Relaxed crystal structures

HgBe3Te4 (P-43m), relaxed in r2SCAN:
{"group": "P-43m", "cell": {"a": 5.896}, "sites": [["Hg", "1a", 0, 0, 0], ["Be", "3c", 0, 0.5, 0.5], ["Te", "4e", 0.2691, 0.2691, 0.2691]]}

CdBe3Te4 (P-43m), relaxed in r2SCAN:
{"group": "P-43m", "cell": {"a": 5.897}, "sites": [["Cd", "1a", 0, 0, 0], ["Be", "3c", 0, 0.5, 0.5], ["Te", "4e", 0.2682, 0.2682, 0.2682]]}

Mg3HgTe4 (P-43m), relaxed in r2SCAN:
{"group": "P-43m", "cell": {"a": 6.49}, "sites": [["Mg", "3c", 0, 0.5, 0.5], ["Hg", "1a", 0, 0, 0], ["Te", "4e", 0.2539, 0.2539, 0.2539]]}

Hg3CdTe4 (P-43m), relaxed in r2SCAN:
{"group": "P-43m", "cell": {"a": 6.569}, "sites": [["Hg", "3c", 0, 0.5, 0.5], ["Cd", "1a", 0, 0, 0], ["Te", "4e", 0.2496, 0.2496, 0.2496]]}

MgBe3Te4 (P-43m), relaxed in r2SCAN:
{"group": "P-43m", "cell": {"a": 5.874}, "sites": [["Mg", "1a", 0, 0, 0], ["Be", "3c", 0, 0.5, 0.5], ["Te", "4e", 0.2654, 0.2654, 0.2654]]}
